Relaxed structures: Im-3m Cr(110) on P63mc CdS(10-10)

7 cells of Cr(110) on 3 of CdS(10-10), with [1-10] along [1-210]; the film is strained by −0.6% and −1.8% in the plane and +1.3% along its normal. The learned potential PET-MAD placed the film on the substrate, for up to three pairs of terminations. DFT then relaxed up to 6 Å on each side of the interface, with the rest of the substrate held and the rest of the film rigid, and the same atoms of each slab alone.

The interface (Cd36Cr84S36), relaxed in r2SCAN+rVV10:
156
Lattice="4.1492 0 0 0 20.2823 0 0 0 46.08" pbc="T T F"
S 2.075 4.019 7.002
S 2.075 10.78 7.002
S 2.075 17.541 7.002
Cd 2.078 6.305 7.754
Cd 2.078 13.066 7.754
Cd 2.078 19.826 7.754
Cd 0 3.365 8.242
Cd 0 10.125 8.242
Cd 0 16.886 8.242
S 0.002 0.775 8.391
S 0.002 7.536 8.391
S 0.002 14.296 8.391
S 0 4.176 10.708
S 0 10.937 10.708
S 0 17.698 10.708
Cd 0 6.713 10.81
Cd 0 13.474 10.81
Cd 0 20.235 10.81
S 2.075 0.842 11.934
Cd 2.075 3.383 11.934
S 2.075 7.603 11.934
Cd 2.075 10.144 11.934
S 2.075 14.364 11.934
Cd 2.075 16.905 11.934
Cd 2.075 0.003 14.33
S 2.075 4.223 14.33
Cd 2.075 6.763 14.33
S 2.075 10.984 14.33
Cd 2.075 13.524 14.33
S 2.075 17.744 14.33
S 0 0.842 15.528
Cd 0 3.383 15.528
S 0 7.603 15.528
Cd 0 10.144 15.528
S 0 14.364 15.528
Cd 0 16.905 15.528
Cd 0 0.003 17.923
S 0 4.223 17.923
Cd 0 6.763 17.923
S 0 10.984 17.923
Cd 0 13.524 17.923
S 0 17.744 17.923
S 2.075 0.842 19.121
Cd 2.075 3.383 19.121
S 2.075 7.603 19.121
Cd 2.075 10.144 19.121
S 2.075 14.364 19.121
Cd 2.075 16.905 19.121
Cd 2.075 0.003 21.517
S 2.075 4.223 21.517
Cd 2.075 6.763 21.517
S 2.075 10.984 21.517
Cd 2.075 13.524 21.517
S 2.075 17.744 21.517
Cd 4.148 16.861 22.495
Cd 0.002 3.382 22.62
Cd 4.149 9.947 22.647
S 0 14.392 22.622
S 0.003 0.803 22.753
S 4.143 7.448 22.979
S 0.041 11.364 24.802
S 0.025 17.499 24.889
S 4.092 3.999 25.003
Cd 0.032 20.041 25.018
Cd 0.025 13.894 25.064
Cd 4.067 6.453 25.925
Cd 2.119 11.261 26.241
Cd 2.018 3.249 26.309
Cd 2.1 17.227 26.315
S 2.008 8.558 26.71
S 2.101 14.373 26.691
S 2.113 20.255 26.697
Cr 2.098 7.027 28.447
Cr 0.011 8.53 28.351
Cr 0.009 20.176 28.44
Cr 0.008 2.819 28.543
Cr 0.012 11.432 28.519
Cr 0.011 14.352 28.465
Cr 2.079 1.358 28.573
Cr 0.018 5.639 28.617
Cr 2.088 9.954 28.611
Cr 2.085 12.904 28.563
Cr 2.084 15.784 28.613
Cr 0.011 17.259 28.554
Cr 2.082 18.742 28.59
Cr 2.09 4.237 28.753
Cr 0.009 1.331 30.628
Cr 0.013 7.099 30.601
Cr 2.086 8.531 30.599
Cr 0.011 9.993 30.615
Cr 2.085 11.443 30.639
Cr 0.011 12.89 30.618
Cr 2.085 14.343 30.639
Cr 0.01 15.804 30.636
Cr 0.009 18.707 30.629
Cr 2.083 20.166 30.634
Cr 2.084 2.768 30.684
Cr 0.012 4.211 30.712
Cr 2.088 5.664 30.7
Cr 2.084 17.257 30.653
Cr 2.084 1.313 32.737
Cr 2.086 7.111 32.731
Cr 0.011 8.554 32.712
Cr 2.085 9.998 32.721
Cr 0.01 11.449 32.725
Cr 2.085 12.898 32.728
Cr 0.01 14.348 32.726
Cr 2.085 15.799 32.733
Cr 0.01 17.251 32.733
Cr 2.084 18.701 32.731
Cr 0.009 20.149 32.726
Cr 0.01 2.76 32.751
Cr 2.085 4.212 32.766
Cr 0.011 5.664 32.753
Cr 0.01 1.312 34.825
Cr 2.085 2.761 34.825
Cr 0.01 4.21 34.825
Cr 2.085 5.658 34.825
Cr 0.01 7.107 34.825
Cr 2.085 8.556 34.825
Cr 0.01 10.005 34.825
Cr 2.085 11.453 34.825
Cr 0.01 12.902 34.825
Cr 2.085 14.351 34.825
Cr 0.01 15.799 34.825
Cr 2.085 17.248 34.825
Cr 0.01 18.697 34.825
Cr 2.085 20.146 34.825
Cr 2.085 1.312 36.939
Cr 0.01 2.761 36.939
Cr 2.085 4.21 36.939
Cr 0.01 5.658 36.939
Cr 2.085 7.107 36.939
Cr 0.01 8.556 36.939
Cr 2.085 10.005 36.939
Cr 0.01 11.453 36.939
Cr 2.085 12.902 36.939
Cr 0.01 14.351 36.939
Cr 2.085 15.799 36.939
Cr 0.01 17.248 36.939
Cr 2.085 18.697 36.939
Cr 0.01 20.146 36.939
Cr 0.01 1.312 39.052
Cr 2.085 2.761 39.052
Cr 0.01 4.21 39.052
Cr 2.085 5.658 39.052
Cr 0.01 7.107 39.052
Cr 2.085 8.556 39.052
Cr 0.01 10.005 39.052
Cr 2.085 11.453 39.052
Cr 0.01 12.902 39.052
Cr 2.085 14.351 39.052
Cr 0.01 15.799 39.052
Cr 2.085 17.248 39.052
Cr 0.01 18.697 39.052
Cr 2.085 20.146 39.052

The strained slab of Im-3m Cr(110) alone (Cr84), relaxed in r2SCAN+rVV10:
84
Lattice="4.1492 0 0 0 20.2823 0 0 0 24" pbc="T T F"
Cr 2.087 1.314 6.746
Cr 0.012 2.763 6.746
Cr 2.087 4.211 6.746
Cr 0.012 5.66 6.746
Cr 2.087 7.109 6.746
Cr 0.012 8.557 6.746
Cr 2.087 10.006 6.746
Cr 0.012 11.455 6.746
Cr 2.087 12.904 6.746
Cr 0.012 14.352 6.746
Cr 2.087 15.801 6.746
Cr 0.012 17.25 6.746
Cr 2.087 18.699 6.746
Cr 0.012 20.147 6.746
Cr 0.012 1.314 8.849
Cr 2.086 2.763 8.849
Cr 0.012 4.211 8.849
Cr 2.086 5.66 8.849
Cr 0.012 7.109 8.849
Cr 2.086 8.557 8.849
Cr 0.012 10.006 8.849
Cr 2.086 11.455 8.849
Cr 0.012 12.904 8.849
Cr 2.086 14.352 8.849
Cr 0.012 15.801 8.849
Cr 2.086 17.25 8.849
Cr 0.012 18.699 8.849
Cr 2.086 20.147 8.849
Cr 2.086 1.314 10.951
Cr 0.012 2.763 10.951
Cr 2.086 4.211 10.951
Cr 0.012 5.66 10.951
Cr 2.086 7.109 10.951
Cr 0.012 8.558 10.951
Cr 2.086 10.006 10.951
Cr 0.012 11.455 10.951
Cr 2.086 12.904 10.951
Cr 0.012 14.352 10.951
Cr 2.086 15.801 10.951
Cr 0.012 17.25 10.951
Cr 2.086 18.699 10.951
Cr 0.012 20.148 10.951
Cr 0.012 1.314 13.057
Cr 2.086 2.763 13.057
Cr 0.012 4.211 13.057
Cr 2.086 5.66 13.057
Cr 0.012 7.109 13.057
Cr 2.086 8.558 13.057
Cr 0.012 10.006 13.057
Cr 2.086 11.455 13.057
Cr 0.012 12.904 13.057
Cr 2.086 14.352 13.057
Cr 0.012 15.801 13.057
Cr 2.086 17.25 13.057
Cr 0.012 18.699 13.057
Cr 2.086 20.148 13.057
Cr 2.086 1.314 15.171
Cr 0.012 2.763 15.171
Cr 2.086 4.211 15.171
Cr 0.012 5.66 15.171
Cr 2.086 7.109 15.171
Cr 0.012 8.558 15.171
Cr 2.086 10.006 15.171
Cr 0.012 11.455 15.171
Cr 2.086 12.904 15.171
Cr 0.012 14.352 15.171
Cr 2.086 15.801 15.171
Cr 0.012 17.25 15.171
Cr 2.086 18.699 15.171
Cr 0.012 20.148 15.171
Cr 0.012 1.314 17.285
Cr 2.086 2.763 17.285
Cr 0.012 4.211 17.285
Cr 2.086 5.66 17.285
Cr 0.012 7.109 17.285
Cr 2.086 8.558 17.285
Cr 0.012 10.006 17.285
Cr 2.086 11.455 17.285
Cr 0.012 12.904 17.285
Cr 2.086 14.352 17.285
Cr 0.012 15.801 17.285
Cr 2.086 17.25 17.285
Cr 0.012 18.699 17.285
Cr 2.086 20.148 17.285
